Relaxed point defects in Mg3N2 (Ia-3)

Each is one defect in a periodic cell, named by the atoms that it adds and removes. Nearby atoms may have rearranged, and its site needn't be the most stable one. Unless it was free, the lattice is the bulk crystal's, which may come from another functional.

Sb in place of one Mg atom (Mg47N32Sb, charge +3), loosely relaxed in r2SCAN:
80
Lattice="0 0 -9.9319 0 9.9319 0 9.9319 0 0" pbc="T T T"
N 2.476 2.797 -9.928
Mg 3.613 1.332 -8.963
Mg 6.338 3.657 -8.955
Mg 1.39 6.277 -8.969
Mg 8.547 8.617 -8.973
Mg 6.29 0.967 -8.557
Mg 8.96 1.395 -8.621
Mg 0.966 3.597 -8.612
Mg 8.61 5.936 -8.56
Mg 5.937 6.353 -8.624
Mg 4.012 8.555 -8.619
Mg 1.324 8.941 -8.556
Mg 3.653 4.009 -8.548
N 4.965 2.478 -7.754
N 0.01 7.457 -7.765
N 2.797 0.009 -7.452
N 7.136 4.971 -7.456
N 7.782 0.005 -7.437
N 2.164 4.963 -7.449
N 0.002 2.483 -7.132
N 4.966 7.458 -7.137
Mg 1.303 0.996 -6.515
Mg 8.608 4.021 -6.365
Mg 3.659 5.929 -6.36
Mg 6.271 8.967 -6.356
Mg 4.063 1.316 -6.317
Mg 5.933 3.593 -6.283
Mg 0.972 6.35 -6.291
Mg 8.9 8.494 -6.324
Mg 8.497 1.356 -5.979
Mg 1.346 3.704 -5.963
Mg 6.346 6.282 -5.946
Mg 3.582 8.595 -5.946
N 4.966 0.005 -4.965
N 7.458 2.804 -4.968
N 0 4.96 -4.965
N 4.958 4.958 -4.968
N 2.482 7.121 -4.976
N 7.464 7.779 -4.968
N 0.038 0.078 -4.895
N 2.404 2.17 -4.894
Mg 6.399 1.321 -3.997
Mg 3.613 3.689 -3.959
Mg 8.55 6.281 -4.017
Mg 1.381 8.493 -4.005
Sb 1.008 1.367 -3.656
Mg 8.913 3.639 -3.687
Mg 3.998 6.355 -3.661
Mg 5.927 8.545 -3.66
Mg 3.799 0.946 -3.555
Mg 6.271 4.004 -3.588
Mg 1.315 5.892 -3.589
Mg 8.572 8.912 -3.535
N 4.967 2.481 -2.804
N 0.006 7.458 -2.809
N 7.139 0.006 -2.486
N 2.135 0.062 -2.543
N 2.796 4.955 -2.486
N 7.771 4.957 -2.49
N 0.055 2.433 -2.258
N 4.948 7.467 -2.181
Mg 6.277 5.943 -1.389
Mg 3.669 8.94 -1.354
Mg 8.57 0.92 -1.334
Mg 5.932 1.391 -1.317
Mg 4.015 3.587 -1.304
Mg 1.361 4.048 -1.337
Mg 8.953 6.349 -1.329
Mg 0.916 8.504 -1.279
Mg 3.589 6.28 -0.974
Mg 6.345 8.616 -0.974
Mg 8.474 3.711 -0.936
Mg 1.394 1.298 -0.817
N 0.002 0.008 -0.009
N 4.958 0.013 -0.015
N 7.468 2.173 -0.013
N 9.928 4.946 -0.023
N 4.966 4.967 -0.006
N 7.459 7.142 -0.016
N 2.47 7.785 -0.031

Sb in place of one Mg atom (Mg47N32Sb, charge +1), relaxed in r2SCAN:
80
Lattice="0 0 -9.9319 0 9.9319 0 9.9319 0 0" pbc="T T T"
N 7.422 2.177 -9.908
N 2.491 2.801 -9.906
N 4.957 4.977 -9.931
N 9.929 4.994 -9.91
N 9.922 9.924 -9.91
Mg 3.602 1.327 -8.965
Mg 1.375 6.291 -8.957
Mg 8.544 8.618 -8.953
Mg 6.325 3.653 -8.945
Mg 8.946 1.392 -8.607
Mg 0.966 3.604 -8.602
Mg 5.937 6.348 -8.618
Mg 4 8.555 -8.634
Mg 1.313 8.946 -8.561
Mg 6.28 0.975 -8.55
Mg 3.648 4.001 -8.539
Mg 8.616 5.946 -8.541
N 4.97 2.482 -7.756
N 0.006 7.452 -7.757
N 2.811 9.92 -7.474
N 2.172 4.973 -7.438
N 7.142 4.968 -7.444
N 7.755 9.93 -7.433
N 0.012 2.476 -7.14
N 4.961 7.451 -7.148
Mg 1.34 0.974 -6.484
Mg 4.061 1.336 -6.311
Mg 5.932 3.588 -6.271
Mg 8.613 3.999 -6.329
Mg 3.655 5.936 -6.342
Mg 0.975 6.354 -6.276
Mg 8.93 8.503 -6.296
Mg 6.277 8.953 -6.341
Mg 8.553 1.324 -5.939
Mg 1.363 3.668 -5.929
Mg 6.344 6.277 -5.938
Mg 3.587 8.604 -5.948
N 2.593 2.174 -5.024
N 7.441 2.788 -4.959
N 4.974 4.977 -4.956
N 9.928 4.986 -4.961
N 2.491 7.14 -4.957
N 7.446 7.753 -4.957
N 0.042 9.836 -5.011
N 4.97 9.917 -4.96
Mg 6.364 1.313 -3.988
Mg 3.632 3.678 -3.99
Mg 8.548 6.271 -3.993
Mg 1.366 8.566 -4.016
Sb 0.846 1.551 -3.778
Mg 3.993 6.353 -3.655
Mg 5.933 8.548 -3.656
Mg 3.704 0.993 -3.62
Mg 8.955 3.596 -3.631
Mg 6.29 3.995 -3.58
Mg 1.311 5.924 -3.581
Mg 8.599 8.92 -3.568
N 4.964 2.482 -2.787
N 0.002 7.455 -2.785
N 2.064 0.141 -2.581
N 7.156 0.006 -2.481
N 2.781 4.951 -2.481
N 7.758 4.966 -2.467
N 4.942 7.474 -2.18
N 9.905 2.498 -1.953
Mg 6.271 5.945 -1.376
Mg 3.645 8.975 -1.382
Mg 8.58 0.963 -1.31
Mg 5.928 1.394 -1.308
Mg 3.991 3.587 -1.303
Mg 1.321 4.036 -1.31
Mg 8.952 6.35 -1.304
Mg 0.904 8.555 -1.297
Mg 3.582 6.289 -0.977
Mg 6.338 8.625 -0.972
Mg 1.338 1.346 -0.867
Mg 8.522 3.68 -0.904
N 4.951 0.01 -0.021
N 7.441 7.152 -0.002
N 2.462 7.788 -0.047

Sb in place of one Mg atom (Mg47N32Sb, charge +2, atomic moments summing to 0.7 μB), relaxed in r2SCAN:
80
Lattice="0 0 -9.9319 0 9.9319 0 9.9319 0 0" pbc="T T T"
N 9.927 0.004 -9.918
N 7.444 2.18 -9.922
N 2.482 2.799 -9.911
N 9.927 4.971 -9.927
Mg 3.606 1.331 -8.959
Mg 1.38 6.287 -8.957
Mg 8.544 8.62 -8.956
Mg 6.331 3.658 -8.946
Mg 6.281 0.975 -8.551
Mg 8.948 1.393 -8.608
Mg 0.966 3.603 -8.603
Mg 5.937 6.352 -8.619
Mg 4.002 8.558 -8.626
Mg 1.317 8.943 -8.558
Mg 3.651 4.005 -8.54
Mg 8.612 5.945 -8.549
N 0.005 7.457 -7.753
N 4.965 2.482 -7.747
N 2.801 -0.001 -7.463
N 7.762 0.003 -7.431
N 2.17 4.969 -7.44
N 7.141 4.972 -7.446
N 0.007 2.481 -7.134
N 4.961 7.456 -7.144
Mg 1.318 0.984 -6.499
Mg 4.051 1.329 -6.308
Mg 5.936 3.593 -6.273
Mg 8.61 4.009 -6.343
Mg 3.656 5.937 -6.346
Mg 0.974 6.352 -6.279
Mg 8.917 8.509 -6.301
Mg 6.271 8.959 -6.344
Mg 8.523 1.339 -5.959
Mg 1.356 3.687 -5.945
Mg 6.342 6.282 -5.94
Mg 3.583 8.602 -5.946
N 2.506 2.167 -4.962
N 7.452 2.793 -4.958
N 4.965 4.969 -4.959
N 9.931 4.971 -4.958
N 2.483 7.137 -4.962
N 7.454 7.765 -4.958
N 0.041 9.911 -4.964
N 4.965 9.93 -4.96
Mg 6.375 1.317 -3.988
Mg 3.622 3.687 -3.97
Mg 8.548 6.274 -4
Mg 1.371 8.541 -4.006
Sb 0.913 1.471 -3.725
Mg 8.935 3.617 -3.657
Mg 3.991 6.356 -3.656
Mg 5.929 8.552 -3.656
Mg 3.742 0.977 -3.589
Mg 6.28 3.999 -3.582
Mg 1.312 5.914 -3.582
Mg 8.585 8.914 -3.549
N 4.963 2.483 -2.791
N 0.002 7.457 -2.793
N 2.087 0.119 -2.566
N 7.15 0.008 -2.481
N 2.784 4.954 -2.48
N 7.761 4.962 -2.476
N 4.942 7.475 -2.182
N 0.005 2.477 -2.067
Mg 6.271 5.947 -1.38
Mg 3.651 8.963 -1.369
Mg 8.572 0.941 -1.312
Mg 5.929 1.394 -1.311
Mg 4.001 3.59 -1.3
Mg 1.343 4.046 -1.314
Mg 8.949 6.349 -1.313
Mg 0.906 8.537 -1.288
Mg 3.586 6.288 -0.976
Mg 6.337 8.623 -0.972
Mg 8.502 3.692 -0.927
Mg 1.362 1.326 -0.845
N 4.952 0.015 -0.017
N 4.96 4.974 0.001
N 7.447 7.151 -0.007
N 2.462 7.787 -0.04

Sb in place of one Mg atom (Mg47N32Sb, charge +3), loosely relaxed in HSE06:
80
Lattice="0 0 -9.9319 0 9.9319 0 9.9319 0 0" pbc="T T T"
N 2.477 2.792 -9.925
Mg 3.615 1.331 -8.961
Mg 1.388 6.276 -8.967
Mg 8.55 8.617 -8.971
Mg 6.335 3.658 -8.949
Mg 6.29 0.968 -8.559
Mg 8.955 1.393 -8.62
Mg 0.966 3.598 -8.616
Mg 8.61 5.939 -8.566
Mg 5.94 6.351 -8.625
Mg 4.008 8.557 -8.622
Mg 1.324 8.937 -8.556
Mg 3.657 4.008 -8.547
N 0.009 7.456 -7.76
N 4.965 2.475 -7.747
N 7.142 4.973 -7.456
N 2.793 0.01 -7.449
N 7.779 0.003 -7.435
N 2.168 4.957 -7.449
N 0.005 2.484 -7.138
N 4.965 7.458 -7.145
Mg 1.3 0.998 -6.51
Mg 8.606 4.018 -6.364
Mg 3.658 5.931 -6.358
Mg 6.27 8.961 -6.354
Mg 4.064 1.311 -6.315
Mg 5.938 3.595 -6.281
Mg 0.975 6.347 -6.292
Mg 8.899 8.494 -6.322
Mg 8.503 1.356 -5.981
Mg 1.343 3.704 -5.96
Mg 6.342 6.282 -5.947
Mg 3.585 8.594 -5.946
N 4.969 0.005 -4.966
N 7.46 2.797 -4.967
N 4.955 4.957 -4.968
N 9.93 4.963 -4.968
N 2.48 7.126 -4.976
N 7.467 7.777 -4.965
N 0.047 0.094 -4.877
N 2.392 2.171 -4.882
Mg 6.398 1.321 -3.994
Mg 3.612 3.687 -3.955
Mg 8.552 6.279 -4.016
Mg 1.379 8.492 -4
Sb 1.017 1.363 -3.656
Mg 8.911 3.642 -3.691
Mg 3.992 6.351 -3.661
Mg 5.929 8.547 -3.661
Mg 3.807 0.95 -3.556
Mg 6.271 4.001 -3.593
Mg 1.315 5.892 -3.592
Mg 8.576 8.914 -3.535
N 4.969 2.482 -2.797
N 0.005 7.457 -2.805
N 7.144 0.004 -2.486
N 2.136 0.075 -2.549
N 2.789 4.953 -2.484
N 7.766 4.959 -2.49
N 0.059 2.426 -2.283
N 4.947 7.469 -2.189
Mg 6.272 5.945 -1.389
Mg 3.667 8.939 -1.356
Mg 8.571 0.923 -1.332
Mg 5.936 1.389 -1.316
Mg 4.013 3.588 -1.301
Mg 1.361 4.04 -1.336
Mg 8.952 6.347 -1.329
Mg 0.918 8.509 -1.28
Mg 3.591 6.278 -0.978
Mg 6.342 8.618 -0.976
Mg 8.471 3.715 -0.937
Mg 1.389 1.3 -0.818
N 0.003 0.009 -0.007
N 4.956 0.015 -0.018
N 7.467 2.181 -0.013
N 9.929 4.944 -0.027
N 4.966 4.967 -0.005
N 7.458 7.148 -0.022
N 2.469 7.78 -0.034

Sb in place of one Mg atom (Mg47N32Sb, charge +2, atomic moments summing to 0.6 μB), relaxed in HSE06:
80
Lattice="0 0 -9.9319 0 9.9319 0 9.9319 0 0" pbc="T T T"
N 9.926 0.004 -9.915
N 7.444 2.18 -9.924
N 2.482 2.799 -9.911
N 4.959 4.975 -9.931
N 9.929 4.971 -9.93
Mg 3.605 1.332 -8.96
Mg 1.381 6.286 -8.959
Mg 8.544 8.619 -8.954
Mg 6.333 3.659 -8.947
Mg 8.947 1.396 -8.607
Mg 0.965 3.604 -8.604
Mg 5.938 6.352 -8.618
Mg 4.003 8.559 -8.627
Mg 1.317 8.944 -8.557
Mg 6.282 0.974 -8.55
Mg 3.651 4.007 -8.54
Mg 8.612 5.943 -8.55
N 0.007 7.456 -7.753
N 4.964 2.482 -7.746
N 2.801 0.001 -7.461
N 7.766 0.006 -7.428
N 2.169 4.966 -7.439
N 7.142 4.971 -7.446
N 0.009 2.481 -7.135
N 4.961 7.458 -7.144
Mg 1.316 0.984 -6.501
Mg 4.054 1.329 -6.306
Mg 5.936 3.592 -6.274
Mg 8.61 4.009 -6.344
Mg 3.656 5.936 -6.347
Mg 0.972 6.35 -6.28
Mg 8.92 8.509 -6.299
Mg 6.273 8.961 -6.344
Mg 8.526 1.343 -5.955
Mg 1.354 3.684 -5.94
Mg 6.343 6.283 -5.94
Mg 3.584 8.601 -5.945
N 7.452 2.793 -4.957
N 4.964 4.968 -4.96
N 9.93 4.971 -4.959
N 2.484 7.136 -4.962
N 7.456 7.767 -4.957
N 4.965 9.929 -4.958
N 2.493 2.157 -4.948
N 0.052 9.922 -4.95
Mg 6.376 1.317 -3.989
Mg 3.62 3.684 -3.969
Mg 8.549 6.274 -4.003
Mg 1.371 8.536 -4.006
Sb 0.912 1.472 -3.728
Mg 8.937 3.615 -3.661
Mg 3.992 6.354 -3.656
Mg 5.928 8.55 -3.655
Mg 3.744 0.975 -3.586
Mg 6.28 4 -3.583
Mg 1.313 5.911 -3.582
Mg 8.585 8.916 -3.546
N 4.963 2.482 -2.79
N 0.003 7.456 -2.793
N 2.067 0.135 -2.579
N 7.149 0.006 -2.48
N 2.784 4.953 -2.48
N 7.763 4.962 -2.478
N 4.941 7.474 -2.182
N 0.011 2.468 -2.084
Mg 6.272 5.944 -1.38
Mg 3.648 8.965 -1.371
Mg 8.572 0.938 -1.312
Mg 5.93 1.394 -1.311
Mg 4.002 3.589 -1.299
Mg 1.344 4.044 -1.317
Mg 8.951 6.349 -1.314
Mg 0.902 8.539 -1.287
Mg 3.585 6.289 -0.975
Mg 6.335 8.623 -0.97
Mg 8.503 3.691 -0.929
Mg 1.359 1.328 -0.843
N 4.948 0.018 -0.02
N 7.448 7.152 -0.009
N 2.461 7.791 -0.043

Sb in place of one Mg atom (Mg47N32Sb, charge +1), relaxed in HSE06:
80
Lattice="0 0 -9.9319 0 9.9319 0 9.9319 0 0" pbc="T T T"
N 7.422 2.176 -9.908
N 2.492 2.802 -9.904
N 0 4.996 -9.912
N 4.955 4.979 -9.93
N 9.922 9.924 -9.905
Mg 3.602 1.329 -8.965
Mg 1.378 6.292 -8.958
Mg 6.327 3.655 -8.947
Mg 8.544 8.618 -8.949
Mg 8.945 1.393 -8.607
Mg 0.964 3.605 -8.603
Mg 5.938 6.349 -8.618
Mg 4.002 8.556 -8.636
Mg 1.314 8.946 -8.56
Mg 6.28 0.974 -8.548
Mg 3.649 4.002 -8.539
Mg 8.617 5.945 -8.541
N 4.969 2.483 -7.754
N 0.008 7.452 -7.756
N 2.812 9.921 -7.473
N 7.758 0.001 -7.429
N 2.172 4.97 -7.437
N 7.144 4.968 -7.444
N 4.962 7.453 -7.15
N 0.014 2.476 -7.142
Mg 1.338 0.973 -6.489
Mg 4.063 1.336 -6.307
Mg 5.935 3.586 -6.271
Mg 8.614 3.999 -6.33
Mg 3.657 5.935 -6.343
Mg 0.973 6.351 -6.276
Mg 8.936 8.505 -6.293
Mg 6.279 8.955 -6.341
Mg 8.556 1.329 -5.935
Mg 1.361 3.664 -5.924
Mg 6.345 6.278 -5.938
Mg 3.588 8.602 -5.947
N 2.578 2.161 -5.01
N 7.442 2.788 -4.957
N 4.975 4.975 -4.957
N 9.928 4.984 -4.96
N 2.492 7.138 -4.957
N 7.448 7.755 -4.956
N 0.053 9.849 -4.999
N 4.971 9.914 -4.957
Mg 6.365 1.312 -3.988
Mg 3.63 3.674 -3.99
Mg 8.548 6.269 -3.996
Mg 1.366 8.561 -4.018
Sb 0.844 1.551 -3.785
Mg 3.994 6.351 -3.656
Mg 5.933 8.546 -3.655
Mg 3.706 0.99 -3.616
Mg 8.96 3.591 -3.635
Mg 6.29 3.995 -3.579
Mg 1.312 5.92 -3.58
Mg 8.6 8.92 -3.565
N 4.965 2.48 -2.786
N 0.002 7.453 -2.786
N 2.036 0.164 -2.599
N 7.155 0.003 -2.48
N 2.781 4.95 -2.482
N 7.761 4.964 -2.469
N 4.94 7.474 -2.182
N 9.91 2.489 -1.963
Mg 6.272 5.942 -1.377
Mg 3.639 8.98 -1.387
Mg 8.58 0.959 -1.308
Mg 5.929 1.395 -1.309
Mg 3.993 3.587 -1.303
Mg 1.323 4.035 -1.311
Mg 8.953 6.349 -1.305
Mg 0.897 8.559 -1.298
Mg 3.58 6.291 -0.978
Mg 6.334 8.624 -0.971
Mg 1.335 1.347 -0.862
Mg 8.523 3.677 -0.903
N 2.46 7.794 -0.052
N 4.946 0.014 -0.025
N 7.441 7.153 -0.003
